Relaxed structures from a DFT study of Au on S's site in free-standing monolayer 1T-SnS2

They can include metastable forms and reference structures, such as a clean host or a free molecule. Learned potentials proposed many of the starting structures, and made any amorphous part.

A slab (AuS71Sn36, charge -1), relaxed in r2SCAN+rVV10:
108
Lattice="21.931 0 0 -10.9655 18.9928 0 0 0 19" pbc="T T F"
S 0 4.25 7.943
S 1.9 1.084 7.984
S 5.473 1.057 8.028
S 9.152 1.059 8.03
S 12.779 1.059 8.03
S 16.457 1.057 8.028
S 20.03 1.085 7.984
S 3.697 4.245 7.964
S 7.321 4.219 8.018
S 10.965 4.209 8.029
S 14.61 4.218 8.019
S 18.234 4.244 7.965
S -1.827 7.398 7.981
S 1.827 7.398 7.982
S 5.508 7.4 7.992
S 9.135 7.387 8.013
S 12.796 7.387 8.013
S 16.423 7.4 7.992
S 7.312 10.541 8.004
S 10.965 10.55 8.011
S 14.619 10.541 8.004
S -3.658 10.555 7.999
S 0 10.55 7.992
S 3.658 10.555 7.999
S -5.465 13.72 8.002
S -1.831 13.721 8.01
S 1.831 13.721 8.01
S 5.465 13.72 8.003
S 9.149 13.719 8.011
S 12.782 13.719 8.011
S 10.965 16.834 8.02
S -7.307 16.878 8.011
S -3.649 16.867 8.012
S 0 16.886 8.02
S 3.649 16.867 8.012
S 7.307 16.878 8.012
Sn 1.885 3.199 9.353
Sn 20.046 3.199 9.354
Sn 0 6.344 9.444
Sn 3.669 6.351 9.444
Sn 18.261 6.351 9.443
Sn 5.502 3.161 9.483
Sn 9.142 3.162 9.5
Sn 12.789 3.162 9.5
Sn 16.429 3.16 9.484
Sn 7.317 6.333 9.476
Sn 10.965 6.33 9.489
Sn 14.614 6.333 9.477
Sn -5.488 9.502 9.467
Sn -1.829 9.505 9.456
Sn 1.828 9.505 9.455
Sn 5.488 9.502 9.467
Sn 9.141 9.498 9.479
Sn 12.79 9.498 9.479
Sn -7.307 12.659 9.472
Sn -3.657 12.667 9.471
Sn 0 12.666 9.472
Sn 3.657 12.667 9.472
Sn 7.307 12.659 9.472
Sn 10.965 12.664 9.483
Sn -9.126 15.815 9.49
Sn -5.484 15.829 9.475
Sn -1.829 15.829 9.483
Sn 1.828 15.829 9.483
Sn 5.484 15.829 9.475
Sn 9.126 15.815 9.49
Sn 10.965 18.931 9.508
Sn -7.316 18.985 9.494
Sn -3.654 18.987 9.492
Sn 0 18.989 9.497
Sn 3.654 18.987 9.492
Sn 7.316 18.985 9.494
S 3.627 2.141 10.933
S 18.304 2.141 10.934
S -1.821 5.292 10.899
S 1.821 5.291 10.899
S 5.479 5.282 10.93
S 16.452 5.282 10.93
S -3.655 8.436 10.922
S 0 8.443 10.917
S 3.655 8.436 10.922
S 7.307 8.44 10.94
S 10.966 8.448 10.949
S 14.624 8.44 10.94
S -5.462 11.593 10.942
S -1.834 11.6 10.935
S 1.834 11.6 10.935
S 5.462 11.593 10.943
S 9.147 11.594 10.946
S 12.784 11.594 10.946
S -7.303 14.756 10.944
S -3.655 14.768 10.944
S 0 14.774 10.948
S 3.654 14.769 10.945
S 7.303 14.756 10.945
S 7.31 2.131 10.969
S 10.965 2.109 10.969
S 14.621 2.131 10.969
S 9.127 5.276 10.956
S 12.803 5.276 10.956
S 10.965 14.76 10.954
S -9.015 17.856 11.002
S -5.484 17.936 10.953
S -1.813 17.932 10.961
S 1.813 17.931 10.961
S 5.484 17.936 10.953
S 9.015 17.856 11.002
Au 0 2.21 11.057

A slab (AuS71Sn36, charge -1), relaxed in rev-vdW-DF2:
108
Lattice="22.0974 0 0 -11.0487 19.1369 0 0 0 19" pbc="T T F"
S 3.716 4.26 7.938
S 18.382 4.261 7.939
S 11.049 16.946 7.943
S 1.879 1.096 7.962
S 5.499 1.073 7.997
S 9.225 1.072 8.003
S 12.871 1.073 8.002
S 16.598 1.073 7.995
S 20.218 1.097 7.963
S 0 4.249 7.969
S 11.049 4.235 7.994
S 7.375 4.252 7.985
S 14.722 4.254 7.985
S -1.827 7.451 7.978
S 1.826 7.45 7.976
S 5.553 7.462 7.969
S 9.197 7.453 7.982
S 12.901 7.453 7.983
S 16.543 7.463 7.971
S -3.685 10.636 7.991
S -0.001 10.62 7.985
S 3.684 10.636 7.988
S 7.367 10.616 7.983
S 11.049 10.631 7.985
S 14.731 10.617 7.986
S -5.506 13.836 7.995
S -1.855 13.832 7.999
S 1.853 13.832 7.997
S 5.505 13.835 7.99
S 9.225 13.824 7.978
S 12.873 13.824 7.981
S -7.366 17.014 7.993
S -3.685 16.991 8
S -0.001 17.016 8.005
S 3.684 16.992 7.996
S 7.367 17.014 7.99
Sn 1.914 3.232 9.374
Sn 20.184 3.232 9.378
Sn 3.702 6.404 9.445
Sn 18.395 6.404 9.447
Sn 11.048 19.055 9.388
Sn 11.048 0 9.493
Sn 14.728 -0.002 9.489
Sn 5.553 3.193 9.469
Sn 9.214 3.19 9.487
Sn 12.883 3.19 9.486
Sn 16.544 3.193 9.469
Sn 0 6.398 9.473
Sn 7.375 6.386 9.468
Sn 11.049 6.382 9.478
Sn 14.722 6.386 9.469
Sn -5.53 9.576 9.473
Sn -1.842 9.579 9.471
Sn 1.842 9.579 9.469
Sn 5.529 9.576 9.47
Sn 9.209 9.57 9.474
Sn 12.888 9.57 9.475
Sn -7.363 12.754 9.479
Sn -3.683 12.763 9.484
Sn 0 12.763 9.483
Sn 3.682 12.763 9.48
Sn 7.362 12.754 9.475
Sn 11.049 12.751 9.472
Sn -9.195 15.924 9.467
Sn -5.52 15.948 9.486
Sn -1.841 15.95 9.492
Sn 1.84 15.95 9.489
Sn 5.52 15.948 9.481
Sn 9.195 15.924 9.465
Sn -7.361 19.131 9.486
Sn -3.68 19.135 9.493
Sn 7.36 19.131 9.484
S 3.651 2.152 10.945
S 18.445 2.151 10.946
S -1.826 5.303 10.937
S 1.825 5.303 10.935
S 5.527 5.314 10.945
S 16.569 5.314 10.946
S 11.049 2.127 10.979
S 7.36 2.157 10.98
S 14.737 2.155 10.978
S 9.189 5.312 10.967
S 12.908 5.312 10.967
S -3.682 8.506 10.955
S 0 8.508 10.959
S 3.682 8.506 10.952
S 7.363 8.506 10.958
S 11.048 8.524 10.964
S 14.733 8.506 10.96
S -5.502 11.684 10.973
S -1.855 11.687 10.97
S 1.856 11.688 10.968
S 5.502 11.684 10.969
S 9.226 11.686 10.963
S 12.87 11.686 10.965
S -7.37 14.903 10.97
S -3.686 14.886 10.976
S 0.001 14.898 10.978
S 3.686 14.886 10.972
S 7.37 14.903 10.965
S 11.048 14.888 10.95
S -9.184 18.055 10.958
S -5.551 18.07 10.98
S -1.823 18.068 10.983
S 1.824 18.068 10.981
S 5.55 18.069 10.976
S 9.182 18.055 10.957
Au 0.003 2.138 11.062

A slab (AuS71Sn36, charge -2, net moment 1 μB), relaxed in r2SCAN+rVV10:
108
Lattice="21.931 0 0 -10.9655 18.9928 0 0 0 19" pbc="T T F"
S 0.001 4.265 7.948
S 0 10.554 7.947
S 1.893 1.056 7.966
S 5.471 1.053 7.984
S 9.151 1.052 7.967
S 12.78 1.052 7.966
S 16.461 1.052 7.983
S 20.038 1.054 7.964
S 3.685 4.237 7.96
S 7.312 4.226 7.969
S 10.965 4.214 7.964
S 14.618 4.226 7.966
S 18.245 4.238 7.954
S -1.821 7.387 7.962
S 1.822 7.387 7.964
S 5.498 7.388 7.959
S 9.129 7.384 7.959
S 12.801 7.384 7.957
S 16.432 7.388 7.955
S 7.309 10.546 7.957
S 14.621 10.547 7.955
S -3.655 10.562 7.954
S 3.655 10.562 7.956
S 10.965 10.558 7.96
S -5.466 13.716 7.956
S -1.834 13.716 7.954
S 1.835 13.716 7.955
S 5.466 13.716 7.958
S 9.15 13.717 7.967
S 12.781 13.717 7.967
S 10.965 16.841 7.978
S -7.309 16.886 7.976
S -3.65 16.873 7.956
S 0 16.889 7.958
S 3.65 16.872 7.956
S 7.309 16.886 7.977
Sn 1.88 3.194 9.386
Sn 5.501 3.159 9.449
Sn 9.142 3.162 9.439
Sn 12.789 3.162 9.437
Sn 16.43 3.159 9.446
Sn 20.05 3.195 9.379
Sn -3.662 6.35 9.43
Sn 0 6.341 9.444
Sn 3.662 6.35 9.434
Sn 7.313 6.332 9.432
Sn 10.965 6.331 9.43
Sn 14.617 6.332 9.429
Sn -5.485 9.502 9.425
Sn -1.827 9.503 9.422
Sn 1.827 9.503 9.423
Sn 5.485 9.502 9.428
Sn 9.139 9.497 9.428
Sn 12.791 9.498 9.427
Sn -7.306 12.659 9.429
Sn -3.655 12.665 9.424
Sn 0 12.664 9.42
Sn 3.655 12.665 9.425
Sn 7.306 12.659 9.43
Sn 10.966 12.663 9.436
Sn -5.48 15.828 9.431
Sn -1.828 15.828 9.424
Sn 1.828 15.828 9.424
Sn 5.481 15.828 9.432
Sn 10.966 18.932 9.446
Sn -3.653 18.988 9.439
Sn 0 18.99 9.433
Sn 3.653 18.988 9.438
Sn -9.124 15.815 9.452
Sn 9.124 15.815 9.453
Sn -7.309 18.985 9.466
Sn 7.31 18.986 9.467
S 3.687 2.102 10.931
S 7.32 2.128 10.917
S 10.966 2.099 10.909
S 14.612 2.128 10.915
S 18.244 2.104 10.928
S -1.829 5.334 10.914
S 1.827 5.334 10.917
S 5.492 5.284 10.902
S 9.131 5.281 10.902
S 12.801 5.281 10.9
S 16.439 5.284 10.898
S -3.666 8.443 10.894
S -0.001 8.45 10.897
S 3.665 8.443 10.898
S 7.313 8.436 10.897
S 10.966 8.444 10.897
S 14.618 8.436 10.894
S -5.462 11.606 10.9
S -1.836 11.614 10.892
S 1.835 11.614 10.893
S 5.462 11.606 10.902
S 9.149 11.598 10.901
S 12.783 11.598 10.899
S -7.307 14.755 10.906
S -3.649 14.762 10.896
S 0 14.774 10.893
S 3.649 14.762 10.897
S 7.308 14.755 10.907
S 10.966 14.755 10.912
S -5.477 17.932 10.913
S -1.809 17.934 10.903
S 1.809 17.935 10.902
S 5.477 17.933 10.913
S -9.035 17.867 10.962
S 9.035 17.867 10.962
Au -0.005 2.143 11.053

A slab (AuS71Sn36, charge -2, net moment 1 μB), relaxed in rev-vdW-DF2:
108
Lattice="22.0974 0 0 -11.0487 19.1369 0 0 0 19" pbc="T T F"
S 3.712 4.264 7.941
S 18.385 4.265 7.938
S 11.049 16.96 7.928
S 1.884 1.072 7.958
S 5.502 1.062 7.978
S 9.226 1.061 7.979
S 12.871 1.061 7.977
S 16.595 1.062 7.975
S 20.214 1.072 7.956
S 11.048 4.241 7.97
S 0.001 4.274 7.968
S 7.374 4.262 7.967
S 14.723 4.262 7.964
S -1.824 7.439 7.974
S 1.824 7.439 7.974
S 5.548 7.448 7.96
S 9.194 7.442 7.964
S 12.903 7.442 7.963
S 16.55 7.449 7.958
S -3.681 10.643 7.973
S 0 10.626 7.969
S 3.681 10.642 7.974
S 7.364 10.621 7.964
S 11.049 10.635 7.962
S 14.734 10.622 7.963
S -5.503 13.822 7.97
S -1.854 13.822 7.977
S 1.854 13.821 7.976
S 5.503 13.821 7.969
S 9.222 13.813 7.955
S 12.876 13.814 7.955
S -7.364 17.023 7.971
S -3.679 16.998 7.97
S 0 17.019 7.979
S 3.679 16.998 7.969
S 7.364 17.022 7.969
Sn 1.91 3.228 9.396
Sn 20.187 3.229 9.393
Sn 3.698 6.401 9.448
Sn 18.4 6.401 9.446
Sn 11.049 12.752 9.448
Sn -9.194 15.925 9.445
Sn 9.194 15.925 9.443
Sn 11.049 19.057 9.387
Sn 5.551 3.189 9.456
Sn 9.214 3.188 9.466
Sn 12.883 3.188 9.464
Sn 16.546 3.189 9.453
Sn 0 6.392 9.475
Sn 7.373 6.383 9.454
Sn 11.049 6.38 9.458
Sn 14.724 6.383 9.452
Sn -5.528 9.575 9.458
Sn -1.841 9.576 9.462
Sn 1.841 9.576 9.462
Sn 5.528 9.575 9.459
Sn 9.209 9.568 9.455
Sn 12.889 9.568 9.454
Sn -7.362 12.753 9.456
Sn -3.682 12.76 9.464
Sn 0 12.76 9.465
Sn 3.682 12.76 9.464
Sn 7.362 12.753 9.456
Sn -5.519 15.946 9.461
Sn -1.84 15.948 9.467
Sn 1.84 15.947 9.466
Sn 5.519 15.946 9.459
Sn -7.359 19.129 9.473
Sn -3.679 19.132 9.468
Sn 0 19.134 9.47
Sn 3.679 19.132 9.466
Sn 7.359 19.129 9.47
S 18.407 2.122 10.947
S -1.834 5.335 10.949
S 5.534 5.317 10.938
S 9.192 5.318 10.949
S 12.906 5.318 10.948
S 16.563 5.317 10.935
S -3.689 8.501 10.948
S 3.689 8.501 10.949
S 7.368 8.497 10.945
S 11.049 8.515 10.947
S 14.73 8.496 10.944
S 9.226 11.693 10.943
S 12.871 11.693 10.943
S -7.376 14.889 10.948
S 7.375 14.89 10.947
S 11.048 14.879 10.929
S 9.167 18.047 10.949
S 3.691 2.121 10.95
S 7.364 2.147 10.96
S 11.049 2.114 10.96
S 14.734 2.147 10.958
S 1.833 5.336 10.951
S 0 8.499 10.956
S -5.503 11.695 10.955
S -1.857 11.698 10.955
S 1.857 11.698 10.955
S 5.503 11.696 10.955
S -3.682 14.875 10.955
S 0 14.892 10.958
S 3.683 14.876 10.954
S -9.168 18.047 10.951
S -5.543 18.073 10.959
S -1.823 18.072 10.96
S 1.823 18.072 10.959
S 5.543 18.074 10.956
Au -0.001 2.13 11.072
